Relaxed structures: C2/m As2Te3(001) on I4/mcm SrS2(100)

3 cells of As2Te3(001) on 2 of SrS2(100), with [130] along [011]; the film is strained by +4.2% and +1.2% in the plane and −1.7% along its normal. The learned potential PET-MAD placed the film on the substrate, for up to three pairs of terminations. DFT then relaxed up to 6 Å on each side of the interface, with the rest of the substrate held and the rest of the film rigid, and the same atoms of each slab alone.

The interface (36 As, 48 S, 24 Sr and 54 Te atoms), relaxed in r2SCAN+rVV10:
162
Lattice="6.1029 7.6353 0 -6.1029 7.6353 0 0 0 60.48" pbc="T T F"
S -5.211 7.635 6.85
S 0.892 7.635 6.85
S -0.886 3.818 6.85
S -0.886 11.453 6.85
Sr -3.047 5.727 7.745
Sr 3.056 5.727 7.745
Sr -3.05 9.545 7.746
Sr 3.053 9.545 7.746
S 0.667 3.82 8.285
S -0.66 7.636 8.281
S 5.442 7.636 8.281
S 0.667 11.455 8.285
S -2.348 3.818 9.968
S -3.752 7.637 9.966
S 2.351 7.637 9.966
S -2.348 11.454 9.968
Sr 0.003 1.909 10.664
Sr 0 5.726 10.665
Sr 0.003 9.544 10.664
Sr 0 13.361 10.665
S 2.275 3.819 11.47
S -2.271 7.639 11.47
S 3.831 7.639 11.47
S 2.275 11.455 11.47
S -0.743 3.818 13.001
S -5.36 7.635 13.001
S 0.743 7.635 13.001
S -0.743 11.453 13.001
Sr -3.051 5.726 13.744
Sr 3.051 5.726 13.744
Sr -3.051 9.544 13.744
Sr 3.051 9.544 13.744
S 0.743 3.818 14.487
S -0.743 7.635 14.487
S 5.359 7.635 14.487
S 0.743 11.453 14.487
S -2.308 3.818 16.052
S -3.795 7.635 16.052
S 2.308 7.635 16.052
S -2.308 11.453 16.052
Sr 0 1.909 16.795
Sr 0 5.726 16.795
Sr 0 9.544 16.795
Sr 0 13.362 16.795
S 2.308 3.818 17.539
S -2.308 7.635 17.539
S 3.795 7.635 17.539
S 2.308 11.453 17.539
S -5.339 7.639 19.045
S -0.76 3.815 19.082
S 0.742 7.644 19.092
S -0.757 11.445 19.078
Sr -3.057 5.707 19.85
Sr -3.054 9.551 19.84
Sr 3.052 5.735 19.861
Sr 3.06 9.542 19.877
S 0.722 3.82 20.583
S -0.726 7.668 20.612
S 5.417 7.66 20.586
S 0.714 11.392 20.59
S -3.828 7.62 22.12
S -2.326 3.777 22.234
S 2.242 7.654 22.184
S -2.369 11.469 22.188
Sr 0.024 13.296 22.75
Sr -0.066 5.721 22.786
Sr 0.116 1.946 22.897
Sr -0.07 9.579 22.973
S 3.967 7.664 23.357
S -2.372 7.648 23.645
S 2.25 3.935 23.688
S 2.213 11.418 23.656
As -4.396 6.693 25.355
As 3.117 6.5 25.483
As -0.54 6.172 25.94
Te -0.725 12.926 26.22
Te -0.544 8.74 26.359
Te -4.839 9.041 26.36
Te 3.332 8.926 26.574
Te -2.824 5.384 27.119
Te 1.396 5.292 27.505
As 5.38 8.148 28.251
As -2.714 8.08 28.55
As 1.438 8.075 28.457
Te -0.738 2.913 29.386
Te -2.693 10.626 29.495
Te 1.326 10.629 29.485
Te -4.706 7.144 30.168
Te -0.751 7.133 30.208
Te 3.384 7.131 30.21
As 1.334 2.012 31.217
As -0.7 9.647 31.217
As 3.368 9.647 31.217
Te -2.727 4.783 32.645
Te 1.341 4.783 32.645
Te -0.693 12.418 32.645
Te -0.696 1.215 33.126
Te -2.73 8.85 33.126
Te 1.339 8.851 33.126
As -0.696 3.67 34.115
As -2.73 11.306 34.115
As 1.338 11.306 34.115
As -4.772 7.291 35.382
As -0.704 7.291 35.382
As 3.365 7.291 35.382
Te 1.343 2.105 36.383
Te -0.691 9.74 36.383
Te 3.378 9.74 36.383
Te -2.734 6.173 36.845
Te 1.334 6.173 36.845
Te -0.7 13.808 36.845
As -0.702 1.3 38.278
As -2.736 8.936 38.278
As 1.332 8.936 38.278
Te -0.69 3.854 39.297
Te -2.725 11.49 39.297
Te 1.344 11.49 39.297
Te -4.766 7.937 40.03
Te -0.697 7.937 40.03
Te 3.371 7.937 40.03
As 1.334 2.856 41.034
As -0.7 10.491 41.034
As 3.368 10.491 41.034
Te -2.727 5.627 42.463
Te 1.341 5.627 42.463
Te -0.693 13.262 42.463
Te -0.696 2.059 42.943
Te -2.73 9.694 42.943
Te 1.339 9.694 42.943
As -0.696 4.514 43.932
As 3.373 4.514 43.932
As 1.338 12.149 43.932
As -4.772 8.135 45.199
As -0.704 8.135 45.199
As 3.365 8.135 45.199
Te 1.343 2.949 46.201
Te -0.691 10.584 46.201
Te 3.378 10.584 46.201
Te -2.734 7.017 46.662
Te 1.334 7.017 46.662
Te 5.403 7.017 46.662
As -0.702 2.144 48.096
As -2.736 9.78 48.096
As 1.332 9.78 48.096
Te -0.695 4.678 49.1
Te 3.373 4.678 49.1
Te 1.339 12.313 49.1
Te -4.759 8.819 49.868
Te -0.691 8.819 49.868
Te 3.378 8.819 49.868
As -2.737 3.711 50.882
As 1.332 3.711 50.882
As -0.702 11.347 50.882
Te -2.73 6.481 52.217
Te 1.338 6.481 52.217
Te -0.696 14.116 52.217
Te -0.689 2.955 52.823
Te -2.723 10.591 52.823
Te 1.345 10.59 52.823
As -0.696 5.425 53.645
As 3.373 5.425 53.645
As 1.339 13.06 53.645

The strained slab of C2/m As2Te3(001) alone (36 As and 54 Te atoms), relaxed in r2SCAN+rVV10:
90
Lattice="6.1029 7.6353 0 -6.1029 7.6353 0 0 0 43.2" pbc="T T F"
As -4.752 6.362 7.656
As -0.684 6.362 7.655
As 3.385 6.362 7.656
Te -4.751 8.838 8.418
Te -0.682 8.838 8.418
Te 3.386 8.838 8.419
Te -2.717 5.353 9.145
Te 1.351 5.354 9.145
Te -0.682 12.989 9.145
As -2.719 8.12 10.368
As 1.349 8.12 10.368
As 5.419 8.121 10.368
Te -0.685 2.987 11.402
Te -2.72 10.622 11.402
Te 1.349 10.622 11.402
Te -4.752 7.139 12.133
Te -0.684 7.139 12.134
Te 3.385 7.139 12.133
As 1.344 2.016 13.159
As -0.69 9.652 13.159
As 3.378 9.652 13.159
Te -2.717 4.787 14.587
Te 1.352 4.787 14.587
Te -0.683 12.423 14.587
Te -0.685 1.22 15.068
Te -2.72 8.855 15.068
Te 1.349 8.855 15.068
As -0.686 3.675 16.056
As -2.72 11.31 16.056
As 1.349 11.31 16.056
As -4.762 7.296 17.323
As -0.694 7.296 17.323
As 3.375 7.296 17.323
Te 1.354 2.109 18.325
Te -0.681 9.745 18.325
Te 3.388 9.745 18.325
Te -2.724 6.178 18.787
Te 1.345 6.178 18.787
Te -0.69 13.813 18.787
As -0.692 1.305 20.22
As -2.726 8.94 20.22
As 1.342 8.94 20.22
Te -0.68 3.859 21.239
Te -2.714 11.494 21.239
Te 1.354 11.494 21.239
Te -4.755 7.942 21.971
Te -0.687 7.942 21.971
Te 3.382 7.942 21.971
As 1.344 2.86 22.976
As -0.69 10.496 22.976
As 3.378 10.496 22.976
Te -2.717 5.631 24.404
Te 1.352 5.631 24.404
Te -0.683 13.267 24.404
Te -0.685 2.063 24.885
Te -2.72 9.699 24.885
Te 1.349 9.699 24.885
As -0.686 4.519 25.874
As 3.383 4.519 25.874
As 1.349 12.154 25.874
As -4.762 8.139 27.141
As -0.694 8.139 27.141
As 3.375 8.139 27.141
Te 1.354 2.953 28.142
Te -0.681 10.588 28.142
Te 3.388 10.588 28.142
Te -2.724 7.021 28.604
Te 1.345 7.021 28.604
Te 5.413 7.021 28.604
As -0.692 2.149 30.037
As -2.726 9.784 30.037
As 1.342 9.784 30.037
Te -0.685 4.682 31.041
Te 3.384 4.682 31.041
Te 1.349 12.317 31.041
Te -4.749 8.824 31.81
Te -0.68 8.824 31.81
Te 3.388 8.824 31.81
As -2.726 3.716 32.824
As 1.342 3.716 32.824
As -0.692 11.351 32.824
Te -2.72 6.485 34.159
Te 1.349 6.485 34.159
Te -0.686 14.12 34.159
Te -0.679 2.96 34.764
Te -2.713 10.595 34.764
Te 1.356 10.595 34.764
As -0.685 5.43 35.587
As 3.383 5.43 35.587
As 1.349 13.065 35.587
